Relaxed surfaces of Pr2Ti3O8Cl2 (Pbcn)

Miller indices refer to the conventional cell with roughly a = 14.8 Å, b = 11.7 Å, c = 5.0 Å. A slab's termination, or an adsorbate's site, needn't be the most stable one. Unless it was free, the lattice is the bulk crystal's, which may come from another functional.

A (110) slab with H2O added as an adsorbate (16 Cl, 2 H, 65 O, 16 Pr and 24 Ti atoms), relaxed in r2SCAN with the first 28 atoms held:
123
Lattice="10.1011 0 0 0 18.8797 0 0 0 25.2719" pbc="T T F"
Cl 2.237 0.501 6.334
Cl 7.287 0.51 6.346
Cl 0.285 9.946 6.346
Cl 5.334 9.943 6.337
Pr 2.79 8.812 7.279
Pr 7.838 8.812 7.279
Pr 4.781 18.253 7.278
Pr 9.834 18.254 7.278
O 1.471 7.002 7.49
O 6.521 7.002 7.489
O 1.051 16.444 7.487
O 6.103 16.445 7.488
Cl 4.759 2.075 8.231
Cl 9.816 2.076 8.23
Cl 2.811 11.515 8.231
Cl 7.86 11.515 8.232
O 4.322 8.349 8.928
O 9.372 8.349 8.927
O 3.249 17.79 8.926
O 8.3 17.79 8.925
O 4.68 5.479 9.039
O 9.731 5.479 9.038
O 2.892 14.921 9.036
O 7.942 14.92 9.035
Ti 0.743 7.012 9.076
Ti 5.794 7.011 9.076
Ti 1.779 16.452 9.073
Ti 6.83 16.454 9.074
O 1.79 8.815 9.463
O 6.841 8.815 9.462
O 0.731 18.255 9.461
O 5.781 18.256 9.461
Pr 2.259 1.283 9.59
Pr 7.308 1.288 9.584
Pr 0.263 10.727 9.587
Pr 5.314 10.728 9.587
O 2.241 6.39 10.258
O 7.285 6.39 10.26
O 0.284 15.829 10.256
O 5.335 15.83 10.258
O 2.845 3.55 10.487
O 7.898 3.55 10.487
O 4.725 12.991 10.489
O 9.776 12.99 10.488
Ti 8.862 5.148 10.555
Ti 3.81 5.152 10.554
Ti 3.241 8.235 10.639
Ti 8.29 8.233 10.637
Ti 3.76 14.595 10.554
Ti 8.809 14.594 10.553
Ti 4.334 17.677 10.641
Ti 9.385 17.675 10.638
O 4.744 7.04 11.126
O 9.794 7.044 11.12
O 2.831 16.481 11.121
O 7.882 16.479 11.119
O 3.681 0.386 11.2
O 8.729 0.387 11.192
O 3.894 9.827 11.195
O 8.941 9.825 11.195
O 1.144 1.824 11.575
O 6.214 1.816 11.581
O 0.308 4.612 11.65
O 1.366 11.264 11.578
O 6.417 11.264 11.578
O 5.345 4.606 11.667
O 2.218 14.048 11.653
O 7.268 14.047 11.653
Ti 1.799 3.41 12.131
Ti 6.868 3.403 12.149
Ti 0.715 12.859 12.134
Ti 5.765 12.858 12.135
Ti 1.234 6.5 12.217
Ti 6.286 6.495 12.22
Ti 1.288 15.94 12.218
Ti 6.341 15.937 12.219
O 2.204 8.102 12.285
O 7.249 8.096 12.289
O 0.316 17.538 12.284
O 5.375 17.538 12.286
O 2.815 5.256 12.523
O 7.858 5.265 12.512
O 4.765 14.698 12.517
O 9.816 14.698 12.516
Pr 4.796 0.918 13.204
Pr 9.809 0.93 13.193
Pr 2.788 10.366 13.186
Pr 7.84 10.369 13.185
O 3.253 2.834 13.307
O 8.306 2.853 13.319
O 4.318 12.272 13.314
O 9.368 12.273 13.312
Ti 4.316 4.613 13.665
Ti 9.358 4.637 13.695
O 0.378 6.176 13.733
Ti 3.268 14.078 13.699
Ti 8.321 14.077 13.699
O 2.156 15.61 13.736
O 7.207 15.608 13.737
O 0.726 3.297 13.844
O 5.77 3.281 13.833
O 5.429 6.151 13.752
O 1.799 12.74 13.847
O 6.85 12.738 13.847
Cl 2.196 0.134 14.518
Cl 0.285 9.573 14.543
Cl 5.34 9.567 14.547
Cl 7.295 0.147 14.558
O 3.644 4.614 15.313
O 8.661 4.684 15.282
O 3.993 14.086 15.286
O 9.044 14.084 15.287
Pr 2.251 2.82 15.489
Pr 0.266 12.278 15.494
Pr 5.316 12.28 15.494
Pr 7.283 2.895 15.56
H 5.068 4.81 16.266
H 6.397 5.613 16.27
Cl 4.714 1.604 16.353
Cl 2.813 11.136 16.425
Cl 7.861 11.138 16.429
Cl 9.818 1.753 16.467
O 6.006 4.789 16.588

A (110) slab with NH3 added as an adsorbate (16 Cl, 3 H, 1 N, 64 O, 16 Pr and 24 Ti atoms), relaxed in r2SCAN with the first 28 atoms held:
124
Lattice="10.1011 0 0 0 18.8797 0 0 0 25.2719" pbc="T T F"
Cl 2.237 0.501 6.334
Cl 7.287 0.51 6.346
Cl 0.285 9.946 6.346
Cl 5.334 9.943 6.337
Pr 2.79 8.812 7.279
Pr 7.838 8.812 7.279
Pr 4.781 18.253 7.278
Pr 9.834 18.254 7.278
O 1.471 7.002 7.49
O 6.521 7.002 7.489
O 1.051 16.444 7.487
O 6.103 16.445 7.488
Cl 4.759 2.075 8.231
Cl 9.816 2.076 8.23
Cl 2.811 11.515 8.231
Cl 7.86 11.515 8.232
O 4.322 8.349 8.928
O 9.372 8.349 8.927
O 3.249 17.79 8.926
O 8.3 17.79 8.925
O 4.68 5.479 9.039
O 9.731 5.479 9.038
O 2.892 14.921 9.036
O 7.942 14.92 9.035
Ti 0.743 7.012 9.076
Ti 5.794 7.011 9.076
Ti 1.779 16.452 9.073
Ti 6.83 16.454 9.074
O 1.791 8.816 9.463
O 6.84 8.815 9.462
O 0.731 18.255 9.461
O 5.781 18.257 9.462
Pr 2.26 1.283 9.589
Pr 7.307 1.292 9.589
Pr 0.262 10.724 9.587
Pr 5.313 10.726 9.586
O 2.241 6.391 10.257
O 7.287 6.391 10.26
O 0.284 15.829 10.257
O 5.335 15.83 10.258
O 2.849 3.548 10.487
O 7.895 3.551 10.491
O 4.726 12.99 10.489
O 9.777 12.989 10.488
Ti 8.862 5.15 10.555
Ti 3.814 5.151 10.558
Ti 3.24 8.233 10.639
Ti 8.289 8.23 10.639
Ti 3.76 14.595 10.554
Ti 8.809 14.593 10.552
Ti 4.334 17.677 10.641
Ti 9.384 17.674 10.636
O 4.743 7.04 11.126
O 9.793 7.042 11.12
O 2.83 16.48 11.121
O 7.882 16.478 11.119
O 3.684 0.386 11.201
O 8.728 0.386 11.192
O 3.894 9.827 11.196
O 8.941 9.824 11.196
O 1.148 1.822 11.572
O 6.212 1.82 11.59
O 0.31 4.609 11.648
O 1.366 11.262 11.578
O 6.417 11.263 11.578
O 5.349 4.609 11.666
O 2.219 14.047 11.654
O 7.269 14.046 11.653
Ti 1.805 3.41 12.129
Ti 0.715 12.858 12.133
Ti 5.765 12.857 12.134
Ti 6.867 3.411 12.155
Ti 1.236 6.497 12.216
Ti 6.283 6.493 12.226
Ti 1.288 15.94 12.218
Ti 6.341 15.937 12.219
O 2.204 8.102 12.285
O 7.248 8.097 12.289
O 0.317 17.538 12.283
O 5.376 17.538 12.288
O 2.813 5.255 12.518
O 7.858 5.265 12.516
O 4.765 14.698 12.517
O 9.816 14.697 12.516
Pr 4.796 0.919 13.204
Pr 9.811 0.933 13.187
Pr 2.789 10.363 13.183
Pr 7.839 10.365 13.183
O 3.259 2.832 13.307
O 8.308 2.852 13.315
O 4.319 12.272 13.314
O 9.369 12.272 13.312
Ti 4.308 4.621 13.685
Ti 9.363 4.633 13.693
O 0.38 6.173 13.733
Ti 3.268 14.078 13.697
Ti 8.321 14.076 13.697
O 2.155 15.609 13.736
O 7.207 15.606 13.737
O 0.726 3.288 13.84
O 5.425 6.156 13.754
O 1.8 12.738 13.848
O 6.851 12.736 13.848
O 5.774 3.297 13.855
Cl 2.199 0.131 14.52
Cl 7.296 0.144 14.563
Cl 0.285 9.573 14.55
Cl 5.339 9.57 14.556
O 3.599 4.63 15.3
O 8.679 4.674 15.285
O 3.993 14.087 15.286
O 9.045 14.085 15.286
Pr 2.25 2.82 15.486
Pr 0.267 12.279 15.493
Pr 5.316 12.282 15.493
Pr 7.292 2.889 15.562
Cl 4.716 1.615 16.388
Cl 2.812 11.148 16.445
Cl 7.86 11.148 16.448
Cl 9.822 1.761 16.496
H 5.192 4.975 16.474
H 6.665 5.672 16.66
N 6.118 4.848 16.889
H 5.994 4.838 17.894

A (110) slab with NH3 added as an adsorbate (16 Cl, 3 H, 1 N, 64 O, 16 Pr and 24 Ti atoms), relaxed in r2SCAN with the first 28 atoms held:
124
Lattice="10.1011 0 0 0 18.8797 0 0 0 25.2719" pbc="T T F"
Cl 2.237 0.501 6.334
Cl 7.287 0.51 6.346
Cl 0.285 9.946 6.346
Cl 5.334 9.943 6.337
Pr 2.79 8.812 7.279
Pr 7.838 8.812 7.279
Pr 4.781 18.253 7.278
Pr 9.834 18.254 7.278
O 1.471 7.002 7.49
O 6.521 7.002 7.489
O 1.051 16.444 7.487
O 6.103 16.445 7.488
Cl 4.759 2.075 8.231
Cl 9.816 2.076 8.23
Cl 2.811 11.515 8.231
Cl 7.86 11.515 8.232
O 4.322 8.349 8.928
O 9.372 8.349 8.927
O 3.249 17.79 8.926
O 8.3 17.79 8.925
O 4.68 5.479 9.039
O 9.731 5.479 9.038
O 2.892 14.921 9.036
O 7.942 14.92 9.035
Ti 0.743 7.012 9.076
Ti 5.794 7.011 9.076
Ti 1.779 16.452 9.073
Ti 6.83 16.454 9.074
O 1.79 8.815 9.463
O 6.84 8.814 9.462
O 0.731 18.254 9.46
O 5.781 18.256 9.462
Pr 2.26 1.282 9.586
Pr 7.306 1.291 9.587
Pr 0.261 10.724 9.587
Pr 5.313 10.726 9.586
O 2.241 6.39 10.257
O 7.285 6.39 10.262
O 0.284 15.828 10.256
O 5.335 15.829 10.258
O 2.846 3.547 10.482
O 7.894 3.551 10.49
O 4.725 12.989 10.489
O 9.776 12.989 10.488
Ti 8.863 5.149 10.555
Ti 3.811 5.15 10.555
Ti 3.239 8.232 10.639
Ti 8.288 8.229 10.639
Ti 3.759 14.595 10.554
Ti 8.809 14.593 10.553
Ti 4.334 17.677 10.64
Ti 9.383 17.674 10.636
O 4.742 7.039 11.126
O 9.792 7.041 11.12
O 2.83 16.48 11.121
O 7.881 16.478 11.119
O 3.682 0.385 11.2
O 8.726 0.385 11.191
O 3.893 9.826 11.196
O 8.94 9.823 11.196
O 1.144 1.821 11.568
O 6.209 1.819 11.586
O 0.308 4.609 11.647
O 1.365 11.262 11.578
O 6.416 11.262 11.578
O 5.346 4.609 11.667
O 2.218 14.047 11.653
O 7.268 14.045 11.653
Ti 1.804 3.406 12.125
Ti 0.714 12.857 12.133
Ti 5.764 12.856 12.134
Ti 6.865 3.409 12.151
Ti 1.235 6.495 12.216
Ti 6.281 6.492 12.225
Ti 1.286 15.94 12.217
Ti 6.34 15.936 12.218
O 2.203 8.1 12.285
O 7.246 8.095 12.29
O 0.315 17.537 12.283
O 5.374 17.537 12.287
O 2.811 5.252 12.515
O 7.856 5.264 12.518
O 4.764 14.697 12.517
O 9.814 14.697 12.516
Pr 4.794 0.917 13.204
Pr 9.806 0.932 13.186
Pr 2.787 10.364 13.183
Pr 7.839 10.365 13.183
O 3.252 2.824 13.302
O 8.301 2.852 13.316
O 4.318 12.271 13.314
O 9.368 12.271 13.313
Ti 4.306 4.615 13.68
Ti 9.361 4.631 13.696
O 0.382 6.17 13.733
Ti 3.267 14.078 13.697
Ti 8.32 14.076 13.698
O 2.153 15.608 13.736
O 7.206 15.606 13.737
O 0.721 3.281 13.835
O 5.767 3.291 13.848
O 5.423 6.148 13.757
O 1.799 12.737 13.848
O 6.85 12.735 13.848
Cl 2.195 0.121 14.515
Cl 7.292 0.141 14.561
Cl 0.284 9.573 14.551
Cl 5.338 9.569 14.554
O 3.583 4.618 15.292
O 8.687 4.663 15.29
O 3.992 14.087 15.286
O 9.043 14.084 15.287
Pr 2.237 2.806 15.481
Pr 0.265 12.279 15.492
Pr 5.315 12.282 15.492
Pr 7.283 2.893 15.561
Cl 4.71 1.603 16.381
H 5.205 5.029 16.356
Cl 2.811 11.148 16.445
Cl 7.859 11.147 16.448
Cl 9.81 1.747 16.488
H 6.656 5.7 16.744
N 6.089 4.862 16.851
H 5.852 4.779 17.834

A (110) slab with NH3 added as an adsorbate (16 Cl, 3 H, 1 N, 64 O, 16 Pr and 24 Ti atoms), relaxed in r2SCAN with the first 28 atoms held:
124
Lattice="10.1011 0 0 0 18.8797 0 0 0 25.2719" pbc="T T F"
Cl 2.237 0.501 6.334
Cl 7.287 0.51 6.346
Cl 0.285 9.946 6.346
Cl 5.334 9.943 6.337
Pr 2.79 8.812 7.279
Pr 7.838 8.812 7.279
Pr 4.781 18.253 7.278
Pr 9.834 18.254 7.278
O 1.471 7.002 7.49
O 6.521 7.002 7.489
O 1.051 16.444 7.487
O 6.103 16.445 7.488
Cl 4.759 2.075 8.231
Cl 9.816 2.076 8.23
Cl 2.811 11.515 8.231
Cl 7.86 11.515 8.232
O 4.322 8.349 8.928
O 9.372 8.349 8.927
O 3.249 17.79 8.926
O 8.3 17.79 8.925
O 4.68 5.479 9.039
O 9.731 5.479 9.038
O 2.892 14.921 9.036
O 7.942 14.92 9.035
Ti 0.743 7.012 9.076
Ti 5.794 7.011 9.076
Ti 1.779 16.452 9.073
Ti 6.83 16.454 9.074
O 1.79 8.816 9.462
O 6.84 8.815 9.462
O 0.731 18.255 9.46
O 5.781 18.257 9.462
Pr 2.26 1.283 9.587
Pr 7.306 1.292 9.589
Pr 0.262 10.725 9.586
Pr 5.313 10.726 9.586
O 2.241 6.391 10.256
O 7.286 6.391 10.26
O 0.284 15.829 10.256
O 5.335 15.83 10.258
O 2.848 3.548 10.484
O 7.895 3.552 10.491
O 4.726 12.991 10.489
O 9.777 12.99 10.488
Ti 8.862 5.149 10.555
Ti 3.813 5.15 10.556
Ti 3.24 8.233 10.638
Ti 8.289 8.23 10.638
Ti 3.76 14.596 10.554
Ti 8.809 14.593 10.553
Ti 4.334 17.678 10.641
Ti 9.384 17.674 10.636
O 4.743 7.041 11.126
O 9.793 7.043 11.119
O 2.83 16.481 11.121
O 7.881 16.478 11.119
O 3.683 0.387 11.2
O 8.727 0.386 11.191
O 3.894 9.827 11.195
O 8.941 9.824 11.195
O 1.147 1.821 11.571
O 6.212 1.821 11.589
O 0.309 4.609 11.647
O 1.366 11.263 11.578
O 6.417 11.263 11.578
O 5.349 4.61 11.666
O 2.218 14.048 11.653
O 7.268 14.047 11.653
Ti 1.804 3.408 12.127
Ti 0.715 12.858 12.133
Ti 5.764 12.857 12.134
Ti 6.866 3.411 12.155
Ti 1.236 6.497 12.215
Ti 6.283 6.494 12.224
Ti 1.287 15.94 12.217
Ti 6.341 15.938 12.218
O 2.204 8.102 12.285
O 7.248 8.097 12.289
O 0.316 17.538 12.283
O 5.375 17.538 12.287
O 2.813 5.256 12.515
O 7.858 5.266 12.517
O 4.765 14.698 12.517
O 9.815 14.698 12.516
Pr 4.795 0.92 13.204
Pr 9.81 0.932 13.188
Pr 2.788 10.364 13.183
Pr 7.839 10.366 13.182
O 3.257 2.831 13.305
O 8.306 2.853 13.316
O 4.318 12.272 13.314
O 9.369 12.273 13.313
Ti 4.305 4.621 13.682
Ti 9.364 4.633 13.693
O 0.381 6.173 13.731
Ti 3.267 14.079 13.697
Ti 8.32 14.077 13.698
O 2.155 15.609 13.736
O 7.207 15.607 13.737
O 0.725 3.285 13.836
O 5.425 6.155 13.755
O 1.8 12.738 13.848
O 6.851 12.737 13.848
O 5.771 3.297 13.853
Cl 2.2 0.13 14.519
Cl 7.293 0.144 14.565
Cl 0.285 9.574 14.55
Cl 5.339 9.571 14.555
O 3.586 4.635 15.293
O 8.691 4.669 15.288
O 3.992 14.088 15.286
O 9.044 14.085 15.286
Pr 2.246 2.819 15.485
Pr 0.266 12.279 15.492
Pr 5.316 12.283 15.492
Pr 7.292 2.891 15.562
Cl 4.713 1.624 16.385
Cl 2.812 11.148 16.444
Cl 7.86 11.149 16.448
Cl 9.821 1.752 16.49
H 5.158 4.951 16.467
H 6.62 5.688 16.477
N 6.117 4.873 16.817
H 6.08 4.946 17.827

A (110) slab (16 Cl, 64 O, 16 Pr and 24 Ti atoms), relaxed in r2SCAN with the first 28 atoms held:
120
Lattice="10.1011 0 0 0 18.8797 0 0 0 25.2719" pbc="T T F"
Cl 2.237 0.501 6.334
Cl 7.287 0.51 6.346
Cl 0.285 9.946 6.346
Cl 5.334 9.943 6.337
Pr 2.79 8.812 7.279
Pr 7.838 8.812 7.279
Pr 4.781 18.253 7.278
Pr 9.834 18.254 7.278
O 1.471 7.002 7.49
O 6.521 7.002 7.489
O 1.051 16.444 7.487
O 6.103 16.445 7.488
Cl 4.759 2.075 8.231
Cl 9.816 2.076 8.23
Cl 2.811 11.515 8.231
Cl 7.86 11.515 8.232
O 4.322 8.349 8.928
O 9.372 8.349 8.927
O 3.249 17.79 8.926
O 8.3 17.79 8.925
O 4.68 5.479 9.039
O 9.731 5.479 9.038
O 2.892 14.921 9.036
O 7.942 14.92 9.035
Ti 0.743 7.012 9.076
Ti 5.794 7.011 9.076
Ti 1.779 16.452 9.073
Ti 6.83 16.454 9.074
O 1.79 8.816 9.462
O 6.84 8.815 9.462
O 0.731 18.256 9.461
O 5.782 18.256 9.461
Pr 2.259 1.287 9.589
Pr 7.31 1.287 9.587
Pr 0.262 10.726 9.587
Pr 5.313 10.726 9.589
O 2.238 6.391 10.259
O 7.289 6.39 10.258
O 0.284 15.831 10.256
O 5.334 15.83 10.257
O 7.898 3.55 10.49
O 2.847 3.551 10.492
O 4.725 12.99 10.489
O 9.776 12.99 10.489
Ti 3.814 5.153 10.557
Ti 8.864 5.152 10.555
Ti 3.238 8.233 10.638
Ti 8.288 8.232 10.639
Ti 3.759 14.594 10.554
Ti 8.809 14.593 10.553
Ti 4.334 17.674 10.638
Ti 9.385 17.673 10.637
O 4.741 7.04 11.122
O 9.792 7.04 11.121
O 2.831 16.481 11.12
O 7.881 16.48 11.119
O 3.68 0.386 11.196
O 8.731 0.385 11.195
O 3.891 9.825 11.197
O 8.942 9.825 11.196
O 1.154 1.824 11.58
O 6.206 1.823 11.58
O 1.366 11.264 11.579
O 6.417 11.264 11.58
O 0.304 4.608 11.656
O 5.354 4.609 11.656
O 2.217 14.049 11.653
O 7.267 14.049 11.653
Ti 1.807 3.417 12.138
Ti 6.859 3.416 12.138
Ti 0.714 12.857 12.135
Ti 5.765 12.857 12.136
Ti 1.232 6.497 12.221
Ti 6.282 6.495 12.222
Ti 1.29 15.937 12.219
Ti 6.34 15.937 12.219
O 2.198 8.1 12.287
O 7.25 8.098 12.286
O 0.322 17.539 12.285
O 5.373 17.539 12.285
O 2.807 5.259 12.52
O 7.857 5.258 12.519
O 4.764 14.699 12.517
O 9.815 14.699 12.516
Pr 4.784 0.922 13.187
Pr 9.834 0.921 13.187
Pr 2.788 10.363 13.187
Pr 7.839 10.363 13.187
O 3.256 2.833 13.315
O 8.306 2.833 13.314
O 4.316 12.274 13.313
O 9.367 12.274 13.313
Ti 4.302 4.635 13.701
Ti 9.353 4.636 13.701
O 0.363 6.171 13.738
O 5.416 6.169 13.74
Ti 3.269 14.077 13.699
Ti 8.32 14.077 13.698
O 2.156 15.61 13.737
O 7.207 15.61 13.737
O 5.775 3.299 13.849
O 1.798 12.74 13.848
O 6.848 12.741 13.848
O 0.723 3.3 13.85
Cl 2.234 0.133 14.544
Cl 7.287 0.133 14.544
Cl 0.285 9.575 14.545
Cl 5.336 9.575 14.544
O 3.579 4.644 15.288
O 8.628 4.645 15.288
O 3.993 14.086 15.286
O 9.045 14.086 15.286
Pr 2.257 2.835 15.496
Pr 7.308 2.834 15.497
Pr 0.265 12.278 15.495
Pr 5.315 12.278 15.495
Cl 4.763 1.701 16.432
Cl 9.812 1.703 16.435
Cl 2.81 11.145 16.433
Cl 7.861 11.145 16.433
